Relaxed structures from a DFT study of an SnS-type monolayer of GeS; at -1% biaxial strain

They can include metastable forms, forms that only their symmetry keeps from distorting, and reference structures, such as a clean host or a free molecule. Many lattices were held, and may come from another functional.

A free-standing sheet (2 Ge and 2 S atoms), relaxed in r2SCAN+rVV10:
4
Lattice="4.55 0 0 0 3.4995 0 0 0 17" pbc="T T F"
S 0.207 0 7.36
Ge 2.482 1.75 7.358
Ge 0.207 0 9.642
S 2.482 1.75 9.64

A free-standing sheet (2 Ge and 2 S atoms), relaxed in r2SCAN+rVV10:
4
Lattice="4.55 0 0 0 3.4995 0 0 0 17" pbc="T T F"
Ge 2.813 1.75 7.17
S 4.426 0 7.473
S 2.151 1.75 9.486
Ge 0.537 3.499 9.788

A free-standing sheet (2 Ge and 2 S atoms), relaxed in r2SCAN+rVV10:
4
Lattice="4.55 0 0 0 3.4995 0 0 0 17" pbc="T T F"
Ge 1.883 1.75 7.124
S 0.249 0 7.521
S 2.439 1.75 9.479
Ge 0.805 0 9.876

A free-standing sheet (2 Ge and 2 S atoms), relaxed in r2SCAN+rVV10:
4
Lattice="4.55 0 0 0 3.4995 0 0 0 17" pbc="T T F"
Ge 2.482 1.89 7.338
S 0.207 3.359 7.388
S 2.482 1.609 9.612
Ge 0.207 0.14 9.662

A free-standing sheet (2 Ge and 2 S atoms), relaxed in r2SCAN+rVV10 while held at one point of the path of reversal:
4
Lattice="4.55 0 0 0 3.4995 0 0 0 17" pbc="T T F"
Ge 1.883 1.75 7.103
S 0.249 0.001 7.5
S 2.439 1.75 9.458
Ge 0.806 3.498 9.855

A free-standing sheet (2 Ge and 2 S atoms), relaxed in r2SCAN with the lattice free:
4
Lattice="4.6901 0 0 0 3.5353 0 0 0 17" pbc="T T F"
Ge 2.928 1.768 7.198
S 4.534 0 7.507
S 2.189 1.768 9.493
Ge 0.583 0 9.802

A free-standing sheet (2 Ge and 2 S atoms), relaxed in r2SCAN:
4
Lattice="4.6432 0 0 0 3.4999 0 0 0 17" pbc="T T F"
S 0.211 0 7.36
Ge 2.533 1.75 7.37
Ge 0.211 0 9.63
S 2.533 1.75 9.64

A free-standing sheet (2 Ge and 2 S atoms), relaxed in r2SCAN:
4
Lattice="4.6432 0 0 0 3.4999 0 0 0 17" pbc="T T F"
Ge 2.889 1.751 7.171
S 4.499 0 7.481
S 2.177 1.75 9.478
Ge 0.566 3.499 9.787

A free-standing sheet (2 Ge and 2 S atoms), relaxed in r2SCAN:
4
Lattice="4.6432 0 0 0 3.4999 0 0 0 17" pbc="T T F"
Ge 1.906 1.75 7.127
S 0.275 0 7.514
S 2.469 1.75 9.486
Ge 0.837 0 9.873

A free-standing sheet (2 Ge and 2 S atoms), relaxed in r2SCAN:
4
Lattice="4.6432 0 0 0 3.4999 0 0 0 17" pbc="T T F"
Ge 2.533 1.918 7.353
S 0.211 3.332 7.391
Ge 0.211 0.168 9.647
S 2.533 1.582 9.609

A free-standing sheet (2 Ge and 2 S atoms), relaxed in r2SCAN while held at one point of the path of reversal:
4
Lattice="4.6432 0 0 0 3.4999 0 0 0 17" pbc="T T F"
Ge 1.904 1.75 7.104
S 0.274 0.001 7.495
S 2.47 1.75 9.463
Ge 0.84 3.499 9.854

A free-standing sheet (2 Ge and 2 S atoms), relaxed in PBEsol:
4
Lattice="3.9911 0 0 0 3.6988 0 0 0 17" pbc="T T F"
S 0.181 0 7.317
Ge 2.177 1.849 7.335
Ge 0.181 0 9.665
S 2.177 1.849 9.683

A free-standing sheet (2 Ge and 2 S atoms), relaxed in PBEsol:
4
Lattice="3.9911 0 0 0 3.6988 0 0 0 17" pbc="T T F"
S 0.022 0.001 7.332
Ge 2.335 1.849 7.268
S 2.018 1.85 9.626
Ge 0.341 0 9.691

A free-standing sheet (2 Ge and 2 S atoms), relaxed in PBEsol:
4
Lattice="3.9911 0 0 0 3.6988 0 0 0 17" pbc="T T F"
S 0.198 0 7.321
Ge 2.067 1.849 7.325
Ge 0.291 0 9.675
S 2.161 1.849 9.679

A free-standing sheet (2 Ge and 2 S atoms), relaxed in PBEsol:
4
Lattice="3.9911 0 0 0 3.6988 0 0 0 17" pbc="T T F"
Ge 2.177 1.919 7.329
S 0.181 3.629 7.323
Ge 0.181 0.07 9.671
S 2.177 1.779 9.677

A free-standing sheet (2 Ge and 2 S atoms), relaxed in PBEsol while held at one point of the path of reversal:
4
Lattice="3.9911 0 0 0 3.6988 0 0 0 17" pbc="T T F"
Ge 2.187 1.923 7.318
S 0.18 3.626 7.314
Ge 0.172 0.072 9.662
S 2.178 1.776 9.667

A free-standing sheet (2 Ge and 2 S atoms), relaxed in LDA:
4
Lattice="3.9249 0 0 0 3.6778 0 0 0 17" pbc="T T F"
S 0.033 0 7.332
Ge 2.286 1.838 7.276
S 1.996 1.839 9.626
Ge 0.324 0 9.683

A free-standing sheet (2 Ge and 2 S atoms), relaxed in LDA:
4
Lattice="3.9249 0 0 0 3.6778 0 0 0 17" pbc="T T F"
S 0.178 0 7.324
Ge 2.141 1.839 7.334
Ge 0.178 0 9.666
S 2.141 1.839 9.676

A free-standing sheet (2 Ge and 2 S atoms), relaxed in LDA:
4
Lattice="3.9249 0 0 0 3.6778 0 0 0 17" pbc="T T F"
Ge 2.141 1.909 7.328
S 0.178 3.607 7.33
Ge 0.178 0.07 9.672
S 2.141 1.769 9.67

A free-standing sheet (2 Ge and 2 S atoms), relaxed in LDA while held at one point of the path of reversal:
4
Lattice="3.9249 0 0 0 3.6778 0 0 0 17" pbc="T T F"
Ge 2.141 1.909 7.315
S 0.178 3.608 7.316
Ge 0.178 0.069 9.658
S 2.141 1.769 9.657
